Relaxed point defects in Ga27As26N (P1)

Each is one defect in a periodic cell, named by the atoms that it adds and removes. Nearby atoms may have rearranged, and its site needn't be the most stable one. Unless it was free, the lattice is the bulk crystal's, which may come from another functional.

Cr in place of one Ga atom (As52CrGa53N2, atomic moments summing to 2.7 μB), loosely relaxed in HSE06:
108
Lattice="-13.7637 0.0011 0.0001 -5.7343 13.1321 0.0014 -1.1463 -5.314 -13.2642" pbc="T T T"
As -13.78 5.421 -12.867
As -6.896 5.427 -12.868
Ga -18.352 4.657 -12.769
Ga -11.464 4.672 -12.766
As -4.598 2.246 -12.364
As -11.462 2.258 -12.389
Ga -16.05 1.436 -12.248
Ga -9.168 1.45 -12.215
As -16.057 -0.948 -11.761
As -9.182 -0.948 -11.761
Ga -13.726 -1.736 -11.732
Ga -6.858 -1.745 -11.734
As -13.77 -4.164 -11.426
As -6.896 -4.169 -11.422
Ga -17.2 8.19 -11.32
Ga -10.314 8.226 -11.312
As -17.196 5.764 -10.922
As -10.315 5.803 -10.925
Ga -14.931 4.888 -10.761
Ga -8.053 4.923 -10.761
Ga -12.582 1.741 -10.28
Ga -5.792 1.737 -10.276
As -14.919 2.456 -10.346
As -8.116 2.52 -10.277
As -12.622 -0.654 -9.825
As -5.76 -0.659 -9.828
Ga -10.213 -1.369 -9.517
Ga -3.327 -1.291 -9.512
As -3.423 -3.781 -9.443
As -16.05 9.297 -9.446
Ga -13.775 8.42 -9.327
Ga -6.89 8.448 -9.327
As -13.751 6.004 -8.956
As -6.861 6.031 -8.956
Ga -18.322 5.193 -8.834
Ga -11.434 5.221 -8.838
As -11.317 2.805 -8.457
As -4.537 2.756 -8.452
Ga -16.071 1.67 -8.282
Cr -9.186 1.487 -8.244
N -9.207 -0.503 -7.97
N -2.326 -0.364 -7.984
Ga -7.245 -1.102 -7.877
Ga -14.14 -1.028 -7.884
As -19.573 9.648 -7.512
As -12.68 9.601 -7.508
Ga -17.259 8.787 -7.398
Ga -10.355 8.803 -7.395
As -17.235 6.36 -7.001
As -10.348 6.387 -7.003
Ga -14.952 5.489 -6.903
Ga -8.067 5.53 -6.901
As -8.125 3.096 -6.621
As -14.931 3.045 -6.541
Ga -12.591 2.342 -6.403
Ga -5.801 2.34 -6.407
Ga -3.334 -0.782 -6.252
Ga -10.221 -0.859 -6.233
As -12.628 -0.083 -6.145
As -5.766 -0.084 -6.147
As -16.062 9.893 -5.594
As -9.173 9.95 -5.609
Ga -13.795 9.014 -5.43
Ga -6.919 9.04 -5.434
As -13.794 6.599 -5.047
As -6.915 6.625 -5.037
Ga -11.48 5.85 -4.91
Ga -4.611 5.842 -4.908
As -4.608 3.427 -4.555
As -11.471 3.442 -4.532
Ga -16.051 2.639 -4.405
Ga -9.165 2.642 -4.441
As -9.179 0.21 -4.22
As -2.294 0.214 -4.209
Ga -13.734 -0.562 -4.003
Ga -6.858 -0.571 -4.004
As -12.641 10.151 -3.593
As -5.758 10.158 -3.59
Ga -17.214 9.396 -3.478
Ga -10.323 9.417 -3.49
As -17.216 6.975 -3.082
As -10.328 6.993 -3.089
Ga -14.927 6.148 -2.937
Ga -8.045 6.151 -2.926
As -14.926 3.746 -2.525
As -8.037 3.739 -2.545
Ga -12.618 2.949 -2.435
Ga -5.731 2.944 -2.44
Ga -10.314 -0.267 -2.068
Ga -3.435 -0.268 -2.064
As -12.622 0.526 -2.118
As -5.744 0.52 -2.119
As -16.061 10.466 -1.614
As -9.176 10.47 -1.613
Ga -13.764 9.663 -1.479
Ga -6.88 9.661 -1.476
As -13.778 7.256 -1.093
As -6.892 7.253 -1.071
Ga -11.467 6.485 -0.98
Ga -4.584 6.475 -0.969
As -11.466 4.067 -0.588
As -4.588 4.058 -0.584
Ga -9.167 3.26 -0.409
Ga -2.289 3.259 -0.397
As -9.177 0.831 -0.174
As -2.294 0.834 -0.174
Ga -13.762 0.025 -0.006
Ga -6.882 0.018 -0.006

Cr in place of one Ga atom (As52CrGa53N2, charge -1, atomic moments summing to 3.3 μB), loosely relaxed in HSE06:
108
Lattice="-13.7637 0.0011 0.0001 -5.7343 13.1321 0.0014 -1.1463 -5.314 -13.2642" pbc="T T T"
As -13.778 5.42 -12.867
As -6.894 5.438 -12.877
Ga -18.355 4.651 -12.777
Ga -11.46 4.667 -12.761
As -4.589 2.24 -12.379
As -11.452 2.254 -12.384
Ga -16.05 1.438 -12.26
Ga -9.132 1.476 -12.242
As -16.051 -0.946 -11.759
As -9.175 -0.928 -11.75
Ga -13.718 -1.728 -11.719
Ga -6.856 -1.741 -11.725
As -13.771 -4.163 -11.422
As -6.893 -4.168 -11.421
Ga -17.204 8.179 -11.318
Ga -10.311 8.216 -11.31
As -17.206 5.755 -10.923
As -10.306 5.795 -10.922
Ga -14.938 4.886 -10.763
Ga -8.046 4.874 -10.78
As -14.935 2.454 -10.355
Ga -12.593 1.77 -10.266
Ga -5.82 1.754 -10.309
As -8.123 2.492 -10.308
As -12.608 -0.637 -9.82
As -5.758 -0.646 -9.826
Ga -10.188 -1.368 -9.503
Ga -3.331 -1.286 -9.51
As -16.057 9.299 -9.453
As -3.419 -3.781 -9.443
Ga -13.784 8.429 -9.326
Ga -6.891 8.428 -9.324
As -13.766 6.02 -8.962
As -6.877 6.006 -8.962
Ga -11.455 5.234 -8.841
Ga -4.573 5.179 -8.835
As -4.566 2.745 -8.452
As -11.371 2.846 -8.456
Ga -16.092 1.68 -8.283
Cr -9.299 1.448 -8.219
N -2.326 -0.357 -7.984
Ga -7.247 -1.11 -7.873
Ga -14.133 -1.016 -7.886
N -9.192 -0.589 -7.947
As -12.665 9.592 -7.509
As -19.573 9.651 -7.52
Ga -17.258 8.788 -7.398
Ga -10.345 8.789 -7.392
As -17.242 6.359 -7.007
As -10.333 6.376 -7.006
Ga -14.96 5.488 -6.907
Ga -8.06 5.473 -6.889
As -8.136 3.063 -6.57
As -14.954 3.047 -6.529
Ga -12.61 2.365 -6.42
Ga -5.825 2.356 -6.385
Ga -3.337 -0.775 -6.253
Ga -10.193 -0.866 -6.234
As -12.613 -0.071 -6.153
As -5.763 -0.079 -6.146
As -16.062 9.888 -5.587
As -9.167 9.954 -5.611
Ga -13.794 9.01 -5.436
Ga -6.912 9.043 -5.438
As -13.792 6.596 -5.053
As -6.912 6.628 -5.057
Ga -11.475 5.844 -4.917
Ga -4.612 5.842 -4.909
As -11.465 3.438 -4.533
As -4.604 3.431 -4.541
Ga -16.059 2.646 -4.393
Ga -9.141 2.664 -4.411
As -9.175 0.22 -4.213
As -2.29 0.217 -4.208
Ga -6.857 -0.567 -4.005
Ga -13.723 -0.549 -4.016
As -12.636 10.151 -3.598
As -5.749 10.17 -3.599
Ga -17.21 9.393 -3.476
Ga -10.318 9.416 -3.493
As -17.211 6.973 -3.086
As -10.325 6.99 -3.094
Ga -14.922 6.147 -2.942
Ga -8.037 6.151 -2.949
As -14.918 3.747 -2.518
As -8.038 3.749 -2.507
Ga -5.734 2.95 -2.433
Ga -12.607 2.959 -2.437
Ga -10.307 -0.265 -2.071
Ga -3.432 -0.267 -2.063
As -12.615 0.536 -2.124
As -5.741 0.522 -2.117
As -16.056 10.468 -1.615
As -9.174 10.47 -1.613
Ga -13.759 9.661 -1.482
Ga -6.872 9.669 -1.486
As -13.767 7.253 -1.1
As -6.889 7.258 -1.111
Ga -11.453 6.488 -0.976
Ga -4.585 6.476 -0.978
As -11.461 4.069 -0.579
As -4.586 4.059 -0.578
Ga -9.159 3.269 -0.378
Ga -2.286 3.262 -0.392
As -9.178 0.833 -0.169
As -2.291 0.836 -0.172
Ga -13.754 0.031 -0.013
Ga -6.881 0.019 -0.003

Cr in place of one Ga atom (As52CrGa53N2, charge -2, atomic moments summing to 3.8 μB), loosely relaxed in HSE06:
108
Lattice="-13.7637 0.0011 0.0001 -5.7343 13.1321 0.0014 -1.1463 -5.314 -13.2642" pbc="T T T"
Ga -8.029 -5.293 -13.262
As -13.776 5.42 -12.864
As -6.891 5.449 -12.887
Ga -18.355 4.65 -12.786
Ga -11.455 4.662 -12.752
As -4.584 2.239 -12.394
As -11.454 2.25 -12.369
Ga -16.054 1.437 -12.273
Ga -9.124 1.488 -12.218
As -16.056 -0.946 -11.76
Ga -13.721 -1.725 -11.717
Ga -6.86 -1.737 -11.715
As -9.177 -0.921 -11.738
As -13.773 -4.161 -11.425
As -6.894 -4.168 -11.413
Ga -17.206 8.173 -11.317
Ga -10.315 8.202 -11.3
As -17.213 5.751 -10.929
As -10.306 5.782 -10.906
Ga -14.943 4.886 -10.759
Ga -8.035 4.87 -10.788
As -14.957 2.453 -10.364
Ga -5.82 1.767 -10.321
As -8.105 2.505 -10.297
Ga -12.613 1.786 -10.245
As -12.623 -0.63 -9.822
As -5.765 -0.636 -9.82
Ga -10.204 -1.351 -9.49
Ga -3.345 -1.282 -9.51
As -16.067 9.302 -9.464
As -3.422 -3.781 -9.44
Ga -13.793 8.432 -9.316
Ga -6.892 8.429 -9.324
As -13.764 6.019 -8.962
As -6.878 6.011 -8.962
Ga -11.469 5.166 -8.831
Ga -4.576 5.178 -8.836
As -11.353 2.787 -8.456
As -4.572 2.744 -8.45
Ga -16.103 1.686 -8.283
Cr -9.194 1.389 -8.225
N -2.336 -0.355 -7.983
Ga -7.273 -1.085 -7.872
Ga -14.142 -1.012 -7.888
N -9.207 -0.687 -7.934
As -12.658 9.6 -7.511
As -19.573 9.654 -7.522
Ga -17.253 8.793 -7.4
Ga -10.352 8.767 -7.393
As -17.246 6.363 -7.008
As -10.327 6.354 -7.02
Ga -14.965 5.487 -6.911
Ga -8.043 5.467 -6.875
As -8.106 3.072 -6.583
Ga -12.623 2.374 -6.451
As -14.971 3.049 -6.522
Ga -5.819 2.374 -6.367
Ga -10.207 -0.846 -6.251
Ga -3.35 -0.774 -6.251
As -12.628 -0.063 -6.155
As -5.767 -0.069 -6.147
As -16.071 9.897 -5.581
As -9.169 9.949 -5.617
Ga -13.801 9.014 -5.447
Ga -6.906 9.054 -5.435
As -13.791 6.597 -5.058
As -6.905 6.645 -5.054
Ga -11.471 5.839 -4.93
Ga -4.608 5.845 -4.906
As -11.461 3.433 -4.553
As -4.591 3.436 -4.522
Ga -16.056 2.649 -4.382
Ga -9.124 2.675 -4.441
As -9.177 0.228 -4.222
As -2.293 0.216 -4.204
Ga -6.861 -0.564 -4.01
Ga -13.722 -0.543 -4.019
As -12.637 10.151 -3.604
As -5.745 10.176 -3.594
Ga -17.206 9.389 -3.476
Ga -10.318 9.414 -3.497
As -17.207 6.971 -3.08
As -10.323 6.987 -3.1
Ga -8.032 6.153 -2.95
Ga -14.916 6.147 -2.944
As -14.904 3.746 -2.512
As -8.047 3.751 -2.507
Ga -12.588 2.966 -2.448
Ga -5.743 2.955 -2.429
Ga -10.298 -0.255 -2.078
Ga -3.436 -0.268 -2.061
As -12.61 0.543 -2.128
As -5.746 0.523 -2.115
As -16.051 10.475 -1.619
As -9.177 10.468 -1.612
Ga -13.754 9.664 -1.484
Ga -6.872 9.668 -1.487
As -13.756 7.254 -1.104
As -6.896 7.259 -1.106
Ga -11.44 6.491 -0.973
Ga -4.594 6.475 -0.979
As -11.456 4.071 -0.576
As -4.59 4.058 -0.573
Ga -9.149 3.28 -0.368
Ga -2.288 3.261 -0.392
As -9.179 0.838 -0.167
As -2.296 0.833 -0.167
Ga -13.752 0.039 -0.021

Cr in place of one Ga atom (As52CrGa53N2, charge -3, atomic moments summing to 3.2 μB), loosely relaxed in HSE06:
108
Lattice="-13.7637 0.0011 0.0001 -5.7343 13.1321 0.0014 -1.1463 -5.314 -13.2642" pbc="T T T"
Ga -8.035 -5.29 -13.25
As -13.775 5.418 -12.86
As -6.897 5.437 -12.868
Ga -18.356 4.641 -12.783
Ga -11.455 4.653 -12.749
As -11.46 2.24 -12.366
As -4.592 2.232 -12.388
Ga -16.056 1.43 -12.269
Ga -9.127 1.476 -12.215
As -16.032 -0.958 -11.779
As -9.173 -0.942 -11.807
Ga -13.696 -1.727 -11.707
Ga -6.853 -1.74 -11.741
As -13.764 -4.166 -11.412
As -6.884 -4.169 -11.408
Ga -17.2 8.166 -11.277
Ga -10.303 8.199 -11.284
As -17.214 5.739 -10.92
As -10.306 5.772 -10.9
Ga -8.043 4.834 -10.765
Ga -14.941 4.877 -10.754
As -14.952 2.444 -10.362
Ga -5.827 1.758 -10.312
As -8.132 2.461 -10.256
Ga -12.609 1.756 -10.235
As -5.715 -0.649 -9.867
As -12.605 -0.656 -9.796
Ga -10.155 -1.385 -9.565
Ga -3.329 -1.282 -9.537
As -16.064 9.286 -9.438
As -9.146 9.345 -9.428
Ga -13.787 8.43 -9.311
Ga -6.885 8.421 -9.313
As -13.769 6.018 -8.956
As -6.884 6 -8.95
Ga -11.477 5.163 -8.826
Ga -4.576 5.189 -8.818
As -11.37 2.789 -8.444
As -4.582 2.754 -8.447
Ga -16.119 1.685 -8.286
Cr -9.284 1.311 -8.163
N -9.068 -0.723 -8.108
N -2.37 -0.35 -7.997
Ga -7.187 -1.14 -7.944
Ga -14.18 -1.009 -7.864
As -12.633 9.57 -7.502
As -19.565 9.653 -7.52
Ga -10.334 8.751 -7.38
Ga -17.227 8.848 -7.342
As -10.322 6.34 -7.013
As -17.244 6.397 -6.998
Ga -8.042 5.445 -6.859
Ga -14.975 5.495 -6.899
As -8.13 3.049 -6.589
As -14.989 3.059 -6.527
Ga -10.152 -0.497 -6.399
Ga -12.655 2.34 -6.446
Ga -5.837 2.357 -6.373
Ga -3.361 -0.767 -6.252
As -12.695 -0.086 -6.15
As -5.778 -0.085 -6.152
As -9.165 9.95 -5.607
As -16.054 10.087 -5.611
Ga -13.848 9.058 -5.449
Ga -6.9 9.059 -5.433
As -13.795 6.626 -5.06
As -6.908 6.647 -5.046
Ga -11.483 5.83 -4.928
Ga -4.608 5.851 -4.904
As -11.469 3.417 -4.561
As -4.604 3.436 -4.534
Ga -9.127 2.641 -4.432
Ga -2.308 2.639 -4.389
As -2.334 0.213 -4.175
As -9.173 0.216 -4.143
Ga -6.869 -0.555 -3.992
Ga -13.765 -0.538 -4.018
As -12.639 10.156 -3.601
As -5.739 10.178 -3.591
Ga -17.174 9.435 -3.534
Ga -10.323 9.415 -3.493
As -17.2 7.003 -3.096
As -10.328 6.985 -3.099
Ga -14.919 6.149 -2.952
Ga -8.034 6.158 -2.941
Ga -12.595 2.95 -2.454
As -14.909 3.743 -2.528
As -8.047 3.754 -2.532
Ga -5.746 2.954 -2.437
As -12.611 0.526 -2.122
As -5.753 0.527 -2.098
Ga -10.283 -0.252 -2.025
Ga -3.449 -0.253 -2.029
As -16.058 10.469 -1.613
As -9.179 10.471 -1.606
Ga -13.758 9.667 -1.484
Ga -6.868 9.674 -1.488
As -13.761 7.252 -1.103
As -6.895 7.266 -1.096
Ga -11.446 6.482 -0.973
Ga -4.587 6.485 -0.995
As -11.459 4.059 -0.586
As -4.581 4.063 -0.594
Ga -9.151 3.268 -0.411
Ga -2.279 3.261 -0.404
As -9.185 0.838 -0.117
As -2.284 0.833 -0.146
Ga -13.743 0.033 -0.008

Cr in place of one Ga atom (As52CrGa53N2, charge +3, atomic moments summing to 2 μB), loosely relaxed in HSE06:
108
Lattice="-13.7637 0.0011 0.0001 -5.7343 13.1321 0.0014 -1.1463 -5.314 -13.2642" pbc="T T T"
Ga -14.9 -5.287 -13.261
As -13.772 5.408 -12.86
As -6.886 5.414 -12.86
Ga -18.335 4.655 -12.759
Ga -11.455 4.663 -12.776
As -11.459 2.246 -12.387
As -4.592 2.237 -12.362
Ga -16.044 1.43 -12.245
Ga -9.171 1.431 -12.232
As -16.051 -0.958 -11.751
As -9.176 -0.96 -11.767
Ga -6.848 -1.751 -11.735
Ga -13.725 -1.747 -11.735
As -13.767 -4.176 -11.408
As -6.892 -4.18 -11.417
Ga -17.188 8.199 -11.314
Ga -10.309 8.215 -11.311
As -17.181 5.772 -10.91
As -10.31 5.775 -10.92
Ga -14.927 4.877 -10.762
Ga -8.046 4.924 -10.757
Ga -12.591 1.71 -10.304
Ga -5.753 1.719 -10.272
As -14.911 2.448 -10.331
As -8.094 2.478 -10.281
As -12.636 -0.668 -9.823
As -5.737 -0.668 -9.831
Ga -10.23 -1.337 -9.542
Ga -3.312 -1.303 -9.506
As -16.042 9.321 -9.433
As -9.158 9.339 -9.439
Ga -13.78 8.416 -9.332
Ga -6.9 8.431 -9.322
As -13.747 6 -8.944
As -6.85 6.007 -8.946
Ga -18.31 5.185 -8.833
Ga -11.433 5.212 -8.841
As -11.334 2.758 -8.446
As -4.516 2.756 -8.449
Ga -16.065 1.653 -8.276
Cr -9.178 1.508 -8.249
N -9.216 -0.377 -7.989
N -2.322 -0.369 -7.982
Ga -7.218 -1.064 -7.887
Ga -14.149 -1.036 -7.881
As -19.584 9.647 -7.515
As -12.701 9.632 -7.513
Ga -17.277 8.804 -7.406
Ga -10.38 8.814 -7.407
As -17.233 6.381 -7.003
As -10.362 6.39 -7.002
Ga -14.966 5.491 -6.9
Ga -8.087 5.542 -6.91
As -8.114 3.069 -6.602
As -14.934 3.052 -6.543
Ga -12.611 2.332 -6.374
Ga -5.776 2.333 -6.413
Ga -3.326 -0.786 -6.256
Ga -10.248 -0.808 -6.225
As -12.65 -0.086 -6.138
As -5.748 -0.084 -6.14
As -16.066 9.925 -5.614
As -9.181 9.948 -5.616
Ga -13.811 9.037 -5.436
Ga -6.932 9.037 -5.442
As -13.803 6.62 -5.051
As -6.924 6.617 -5.043
Ga -11.498 5.858 -4.911
Ga -4.619 5.85 -4.92
As -4.606 3.43 -4.555
As -11.478 3.446 -4.529
Ga -16.05 2.647 -4.406
Ga -9.183 2.643 -4.421
As -9.188 0.208 -4.21
As -2.299 0.213 -4.211
Ga -13.743 -0.563 -3.997
Ga -6.862 -0.555 -4.01
As -5.769 10.149 -3.593
As -12.643 10.158 -3.591
Ga -17.217 9.42 -3.494
Ga -10.325 9.427 -3.5
As -17.221 6.982 -3.093
As -10.331 6.992 -3.093
Ga -14.934 6.16 -2.942
Ga -8.046 6.156 -2.927
As -14.925 3.744 -2.519
As -8.042 3.737 -2.543
Ga -12.618 2.951 -2.433
Ga -5.731 2.955 -2.449
Ga -10.316 -0.267 -2.065
Ga -3.429 -0.255 -2.07
As -12.628 0.516 -2.112
As -5.744 0.517 -2.118
As -16.065 10.456 -1.61
As -9.173 10.468 -1.618
Ga -13.763 9.666 -1.483
Ga -6.873 9.665 -1.474
As -13.774 7.245 -1.085
As -6.889 7.249 -1.071
Ga -11.462 6.48 -0.987
Ga -4.576 6.478 -0.979
As -11.465 4.057 -0.583
As -4.588 4.051 -0.581
Ga -9.163 3.255 -0.413
Ga -2.282 3.266 -0.394
As -9.176 0.82 -0.172
As -2.292 0.823 -0.168
Ga -6.876 0.017 -0.011
